Relaxed structures from a DFT study of AlH(CH3) adsorbed on Al/Ni-terminated NiAl(110) precovered with 8.5 CO per nm²

They can include metastable forms and reference structures, such as a clean host or a free molecule. Learned potentials proposed many of the starting structures, and made any amorphous part.

A slab (Al33C9H4Ni32O8), relaxed in rev-vdW-DF2 with the first 32 atoms held:
86
Lattice="9.9787 0 0 -3.3262 9.408 0 0 0 25" pbc="T T F"
Ni 0 0 6
Al 2.495 0 6
Ni 4.989 0 6
Al 7.484 0 6
Al -0.832 2.352 6
Ni 1.663 2.352 6
Al 4.158 2.352 6
Ni 6.652 2.352 6
Ni -1.663 4.704 6
Al 0.832 4.704 6
Ni 3.326 4.704 6
Al 5.821 4.704 6
Al -2.495 7.056 6
Ni 0 7.056 6
Al 2.495 7.056 6
Ni 4.989 7.056 6
Al 0.832 1.176 8.037
Ni 3.326 1.176 8.037
Al 5.821 1.176 8.037
Ni 8.316 1.176 8.037
Ni 0 3.528 8.037
Al 2.495 3.528 8.037
Ni 4.989 3.528 8.037
Al 7.484 3.528 8.037
Al -0.832 5.88 8.037
Ni 1.663 5.88 8.037
Al 4.158 5.88 8.037
Ni 6.653 5.88 8.037
Ni -1.663 8.232 8.037
Al 0.832 8.232 8.037
Ni 3.326 8.232 8.037
Al 5.821 8.232 8.037
Ni 6.635 2.351 10.04
Ni 3.329 4.688 10.042
Ni 8.317 4.66 10.035
Ni 4.948 7.042 10.035
Al 2.498 0.005 10.059
Al 7.496 0.01 10.082
Ni 5.018 0.051 10.112
Al -0.818 2.325 10.068
Ni 1.702 2.396 10.112
Al 4.168 2.367 10.091
Al 0.836 4.718 10.081
Al 5.83 4.717 10.062
Al 7.465 7.03 10.074
Ni -0.025 7.057 10.082
Al 2.466 7.061 10.067
Ni -3.317 9.384 10.083
Al 0.9 1.162 12.043
Al 7.537 3.49 12.025
Al -0.919 5.848 12.045
Al 4.105 5.918 12.027
Al 5.819 8.137 12.046
Al 0.795 8.291 12.042
Ni 5.028 3.581 12.095
Ni 8.502 1.045 12.174
Ni 3.325 1.173 12.163
Al 5.889 1.156 12.179
Ni 0.006 3.512 12.182
Al 2.453 3.586 12.181
Ni 6.636 5.856 12.162
Ni 1.481 6.011 12.17
Ni -1.694 8.19 12.19
Ni 3.306 8.234 12.182
C 6.162 2.695 13.422
C 3.817 4.349 13.423
H 6.504 5.66 13.814
C 8.693 0.896 13.931
C 3.441 1.332 13.935
C 1.288 6.129 13.93
C -0.085 3.55 13.951
C -1.733 8.129 13.956
C 3.354 8.185 13.953
O 6.289 3.026 14.666
O 4.088 4.582 14.666
O 8.81 0.808 15.076
O 3.508 1.424 15.083
O -0.174 3.583 15.102
Al 5.848 4.735 15.138
O 1.177 6.202 15.077
O -1.774 8.067 15.11
O 3.401 8.132 15.106
C 6.286 5.356 16.916
H 7.37 5.297 17.098
H 5.984 6.406 17.054
H 5.779 4.753 17.684

A slab (Al33C9H4Ni32O8), relaxed in rev-vdW-DF2 with the first 32 atoms held:
86
Lattice="9.9787 0 0 -3.3262 9.408 0 0 0 25" pbc="T T F"
Ni 0 0 6
Al 2.495 0 6
Ni 4.989 0 6
Al 7.484 0 6
Al -0.832 2.352 6
Ni 1.663 2.352 6
Al 4.158 2.352 6
Ni 6.652 2.352 6
Ni -1.663 4.704 6
Al 0.832 4.704 6
Ni 3.326 4.704 6
Al 5.821 4.704 6
Al -2.495 7.056 6
Ni 0 7.056 6
Al 2.495 7.056 6
Ni 4.989 7.056 6
Al 0.832 1.176 8.037
Ni 3.326 1.176 8.037
Al 5.821 1.176 8.037
Ni 8.316 1.176 8.037
Ni 0 3.528 8.037
Al 2.495 3.528 8.037
Ni 4.989 3.528 8.037
Al 7.484 3.528 8.037
Al -0.832 5.88 8.037
Ni 1.663 5.88 8.037
Al 4.158 5.88 8.037
Ni 6.653 5.88 8.037
Ni -1.663 8.232 8.037
Al 0.832 8.232 8.037
Ni 3.326 8.232 8.037
Al 5.821 8.232 8.037
Ni 6.636 2.35 10.04
Ni 3.33 4.688 10.041
Ni 8.317 4.66 10.035
Ni 4.948 7.042 10.035
Al 2.498 0.005 10.059
Al 7.496 0.01 10.081
Ni 5.018 0.051 10.112
Al -0.818 2.326 10.067
Ni 1.702 2.396 10.112
Al 4.168 2.367 10.091
Al 0.837 4.718 10.081
Al 5.83 4.717 10.062
Al 7.466 7.03 10.073
Ni -0.025 7.057 10.082
Al 2.466 7.06 10.067
Ni -3.317 9.385 10.083
Al 0.9 1.162 12.043
Al 7.537 3.49 12.025
Al -0.92 5.848 12.045
Al 4.105 5.917 12.026
Al 5.82 8.137 12.045
Al 0.796 8.291 12.043
Ni 5.028 3.581 12.095
Ni 8.502 1.046 12.172
Ni 3.325 1.173 12.163
Al 5.89 1.156 12.181
Ni 0.007 3.511 12.182
Al 2.453 3.585 12.181
Ni 6.636 5.856 12.161
Ni 1.48 6.011 12.171
Ni -1.693 8.189 12.19
Ni 3.308 8.233 12.182
C 6.16 2.696 13.422
C 3.816 4.351 13.423
H 6.5 5.664 13.812
C 8.687 0.9 13.931
C 3.44 1.333 13.935
C 1.283 6.134 13.931
C -0.077 3.547 13.951
C -1.734 8.129 13.956
C 3.366 8.172 13.952
O 6.288 3.028 14.665
O 4.087 4.584 14.666
O 8.8 0.814 15.076
O 3.506 1.425 15.083
O -0.159 3.58 15.103
Al 5.847 4.738 15.136
O 1.168 6.21 15.077
O -1.777 8.066 15.11
O 3.421 8.109 15.104
C 6.288 5.364 16.912
H 7.378 5.407 17.056
H 5.891 6.377 17.082
H 5.869 4.702 17.683

A slab (Al33C9H4Ni32O8), relaxed in rev-vdW-DF2 with the first 32 atoms held:
86
Lattice="9.9787 0 0 -3.3262 9.408 0 0 0 25" pbc="T T F"
Ni 0 0 6
Al 2.495 0 6
Ni 4.989 0 6
Al 7.484 0 6
Al -0.832 2.352 6
Ni 1.663 2.352 6
Al 4.158 2.352 6
Ni 6.652 2.352 6
Ni -1.663 4.704 6
Al 0.832 4.704 6
Ni 3.326 4.704 6
Al 5.821 4.704 6
Al -2.495 7.056 6
Ni 0 7.056 6
Al 2.495 7.056 6
Ni 4.989 7.056 6
Al 0.832 1.176 8.037
Ni 3.326 1.176 8.037
Al 5.821 1.176 8.037
Ni 8.316 1.176 8.037
Ni 0 3.528 8.037
Al 2.495 3.528 8.037
Ni 4.989 3.528 8.037
Al 7.484 3.528 8.037
Al -0.832 5.88 8.037
Ni 1.663 5.88 8.037
Al 4.158 5.88 8.037
Ni 6.653 5.88 8.037
Ni -1.663 8.232 8.037
Al 0.832 8.232 8.037
Ni 3.326 8.232 8.037
Al 5.821 8.232 8.037
Al 9.126 2.329 10.049
Ni 6.656 2.394 10.033
Al 2.484 7.074 10.045
Ni 4.997 7.067 10.049
Ni 0.039 0.022 10.088
Al 2.512 0.001 10.068
Ni 5.008 0.025 10.095
Al 7.496 0.02 10.069
Ni 1.645 2.356 10.055
Al 4.15 2.358 10.07
Al 0.809 4.7 10.065
Ni 3.279 4.688 10.096
Al 5.794 4.715 10.07
Ni 8.287 4.714 10.081
Ni -0.044 7.004 10.143
Al 7.478 7.057 10.077
Ni -0.153 3.546 12.01
Al 4.114 5.929 12.013
Al 0.833 8.199 12.042
Al 5.807 8.259 12.019
Ni 3.481 1.095 12.141
Al 0.906 1.202 12.123
Al 5.891 1.249 12.054
Al 2.48 3.483 12.107
Al 7.423 3.548 12.096
Ni 1.675 5.905 12.116
Ni 8.356 1.144 12.247
Ni 4.931 3.582 12.196
Ni 6.553 5.933 12.169
Ni -1.663 8.23 12.171
Ni 3.295 8.296 12.18
Al -0.878 5.863 12.296
C 0.994 2.94 13.405
C 3.622 1.018 13.909
C 4.695 3.711 13.949
C 1.841 5.8 13.88
C 6.28 6.183 13.9
C -1.7 8.31 13.942
C 3.163 8.396 13.944
C 8.697 0.892 13.973
H -0.753 5.678 14.115
Al -0.91 4.002 14.408
O 0.71 3.147 14.66
O 1.956 5.752 15.028
O 6.074 6.366 15.025
O 8.912 0.69 15.091
O 3.716 0.976 15.059
O 4.541 3.806 15.09
O -1.726 8.353 15.095
O 3.082 8.477 15.093
H 7.092 2.827 15.635
C 7.835 3.6 15.871
H 7.306 4.495 16.221
H 8.463 3.217 16.691

A slab (Al33C9H4Ni32O8), relaxed in rev-vdW-DF2 with the first 32 atoms held:
86
Lattice="9.9787 0 0 -3.3262 9.408 0 0 0 25" pbc="T T F"
Ni 0 0 6
Al 2.495 0 6
Ni 4.989 0 6
Al 7.484 0 6
Al -0.832 2.352 6
Ni 1.663 2.352 6
Al 4.158 2.352 6
Ni 6.652 2.352 6
Ni -1.663 4.704 6
Al 0.832 4.704 6
Ni 3.326 4.704 6
Al 5.821 4.704 6
Al -2.495 7.056 6
Ni 0 7.056 6
Al 2.495 7.056 6
Ni 4.989 7.056 6
Al 0.832 1.176 8.037
Ni 3.326 1.176 8.037
Al 5.821 1.176 8.037
Ni 8.316 1.176 8.037
Ni 0 3.528 8.037
Al 2.495 3.528 8.037
Ni 4.989 3.528 8.037
Al 7.484 3.528 8.037
Al -0.832 5.88 8.037
Ni 1.663 5.88 8.037
Al 4.158 5.88 8.037
Ni 6.653 5.88 8.037
Ni -1.663 8.232 8.037
Al 0.832 8.232 8.037
Ni 3.326 8.232 8.037
Al 5.821 8.232 8.037
Ni 1.674 2.352 10.032
Ni 8.306 4.714 10.022
Ni 0.018 0.029 10.079
Al 7.48 0.017 10.059
Al 4.164 2.347 10.075
Al -0.827 2.359 10.06
Ni 6.674 2.398 10.078
Al 0.83 4.7 10.075
Ni 3.309 4.678 10.085
Al 5.807 4.728 10.087
Ni -0.032 7.017 10.07
Al 2.475 7.048 10.07
Ni 4.967 7.068 10.071
Al 7.459 7.066 10.09
Al -0.831 9.403 10.075
Ni 1.66 9.402 10.095
Al 5.853 1.225 12.041
Al 0.79 8.171 12.048
Al 5.772 8.286 12.043
Al 0.872 1.214 12.082
Al 2.517 3.485 12.097
Ni -0.091 3.594 12.063
Al 7.465 3.615 12.108
Al -0.914 5.878 12.12
Al 4.093 5.909 12.054
Ni 3.457 1.067 12.162
Ni 8.291 1.233 12.191
Ni 4.976 3.573 12.198
Ni 1.597 5.885 12.214
Ni 6.554 5.957 12.246
Ni -1.727 8.258 12.211
Ni 3.28 8.268 12.18
C 1.061 2.898 13.421
C 3.654 0.93 13.919
C 8.464 1.434 13.899
C 3.314 8.332 13.948
C 4.804 3.606 13.961
C 1.572 5.816 13.983
C 6.428 6.051 14.009
C -1.905 8.479 13.96
O 1.019 2.901 14.701
O 3.771 0.839 15.065
O 8.64 1.641 15.058
O 4.694 3.643 15.111
O 1.541 5.752 15.137
O 3.351 8.375 15.103
O -2.04 8.632 15.099
O 6.337 6.121 15.158
H -1.251 4.364 15.431
Al -0.317 3.171 15.913
H 0.696 1.623 17.664
C 0.192 2.601 17.691
H 0.887 3.317 18.154
H -0.679 2.514 18.358

A slab (Al33C9H4Ni32O8), relaxed in rev-vdW-DF2 with the first 32 atoms held:
86
Lattice="9.9787 0 0 -3.3262 9.408 0 0 0 25" pbc="T T F"
Ni 0 0 6
Al 2.495 0 6
Ni 4.989 0 6
Al 7.484 0 6
Al -0.832 2.352 6
Ni 1.663 2.352 6
Al 4.158 2.352 6
Ni 6.652 2.352 6
Ni -1.663 4.704 6
Al 0.832 4.704 6
Ni 3.326 4.704 6
Al 5.821 4.704 6
Al -2.495 7.056 6
Ni 0 7.056 6
Al 2.495 7.056 6
Ni 4.989 7.056 6
Al 0.832 1.176 8.037
Ni 3.326 1.176 8.037
Al 5.821 1.176 8.037
Ni 8.316 1.176 8.037
Ni 0 3.528 8.037
Al 2.495 3.528 8.037
Ni 4.989 3.528 8.037
Al 7.484 3.528 8.037
Al -0.832 5.88 8.037
Ni 1.663 5.88 8.037
Al 4.158 5.88 8.037
Ni 6.653 5.88 8.037
Ni -1.663 8.232 8.037
Al 0.832 8.232 8.037
Ni 3.326 8.232 8.037
Al 5.821 8.232 8.037
Ni -0.003 0.034 10.017
Ni 4.992 0.051 10.044
Ni 5.018 7.066 10.046
Al 4.136 9.399 10.049
Ni 1.608 2.324 10.118
Al 9.123 2.345 10.089
Al 4.124 2.366 10.072
Ni 6.632 2.357 10.098
Al 0.817 4.713 10.058
Ni 3.32 4.716 10.064
Al 5.805 4.705 10.072
Ni 8.274 4.659 10.131
Al -2.47 7.059 10.055
Ni 0.014 7.066 10.105
Al 2.499 7.084 10.067
Al -0.836 9.403 10.08
Al 2.441 3.574 12.023
Al 4.12 5.95 12.022
Al 5.88 8.248 11.976
Al 5.751 1.227 12.102
Ni 8.173 1.164 12.084
Al -0.837 5.826 12.061
Ni 6.604 5.923 12.15
Al 0.905 8.302 12.064
Al 0.829 1.111 12.154
Ni 3.265 1.219 12.192
Ni 0.003 3.522 12.164
Al 7.42 3.523 12.21
Ni 4.867 3.608 12.177
Ni 1.643 5.951 12.182
Ni -1.512 8.122 12.171
Ni 3.364 8.259 12.191
C 9.381 0.535 13.426
H 3.837 7.821 13.646
C 0.288 3.357 13.912
C 4.59 3.778 13.918
C 1.677 6.066 13.947
C 6.352 6.18 13.886
C -1.324 7.959 13.928
C 3.079 1.265 13.954
C 7.46 3.466 14.232
Al 7.182 0.091 14.272
O 9.016 0.252 14.636
O 0.485 3.271 15.048
O 6.171 6.355 15.016
O 2.956 1.298 15.102
O 4.404 3.893 15.055
O 1.719 6.162 15.098
O -1.21 7.855 15.073
O 7.492 3.427 15.378
C 6.114 0.442 15.866
H 5.683 1.451 15.924
H 1.959 9.128 15.932
H 6.759 0.305 16.748

A slab (Al32C8Ni32O8), relaxed in rev-vdW-DF2 with the first 32 atoms held:
80
Lattice="9.9787 0 0 -3.3262 9.408 0 0 0 25" pbc="T T F"
Ni 0 0 6
Al 2.495 0 6
Ni 4.989 0 6
Al 7.484 0 6
Al -0.832 2.352 6
Ni 1.663 2.352 6
Al 4.158 2.352 6
Ni 6.652 2.352 6
Ni -1.663 4.704 6
Al 0.832 4.704 6
Ni 3.326 4.704 6
Al 5.821 4.704 6
Al -2.495 7.056 6
Ni 0 7.056 6
Al 2.495 7.056 6
Ni 4.989 7.056 6
Al 0.832 1.176 8.037
Ni 3.326 1.176 8.037
Al 5.821 1.176 8.037
Ni 8.316 1.176 8.037
Ni 0 3.528 8.037
Al 2.495 3.528 8.037
Ni 4.989 3.528 8.037
Al 7.484 3.528 8.037
Al -0.832 5.88 8.037
Ni 1.663 5.88 8.037
Al 4.158 5.88 8.037
Ni 6.653 5.88 8.037
Ni -1.663 8.232 8.037
Al 0.832 8.232 8.037
Ni 3.326 8.232 8.037
Al 5.821 8.232 8.037
Ni 6.718 2.332 10.023
Ni 8.276 4.67 10.009
Ni 3.271 4.765 10.023
Ni 4.956 7.02 10.012
Al 7.478 7.057 10.044
Al 2.496 0.002 10.071
Ni 5.004 0.068 10.124
Al -0.788 2.349 10.082
Ni 1.712 2.383 10.115
Al 4.176 2.383 10.084
Al 5.771 4.649 10.114
Al 0.804 4.701 10.075
Ni -0.006 7.05 10.092
Al 2.475 7.1 10.081
Al 4.162 9.394 10.077
Ni 6.651 9.405 10.094
Al -0.889 5.82 12.041
Ni 6.632 5.866 11.953
Al 5.778 8.167 12.043
Al 0.875 1.151 12.059
Al 5.827 1.322 12.088
Al 2.621 3.58 12.067
Al 7.505 3.555 12.081
Ni 1.614 5.909 12.138
Al 4.18 5.902 12.106
Al 0.792 8.263 12.051
Ni 3.351 1.202 12.205
Ni 8.357 1.151 12.154
Ni 0.087 3.486 12.211
Ni -1.717 8.166 12.197
Ni 3.261 8.304 12.201
Ni 5.266 3.887 13.248
C 8.614 0.934 13.895
C 1.267 6.126 13.865
C 3.388 1.161 13.977
C 0.25 3.391 13.974
C -1.824 8.04 13.958
C 3.165 8.346 13.97
C 6.482 3.415 14.446
C 3.993 4.276 14.422
O 8.789 0.777 15.027
O 1.02 6.266 14.986
O 3.402 1.12 15.131
O 0.356 3.332 15.122
O -1.909 7.938 15.105
O 3.109 8.374 15.123
O 7.124 3.249 15.393
O 3.371 4.499 15.37
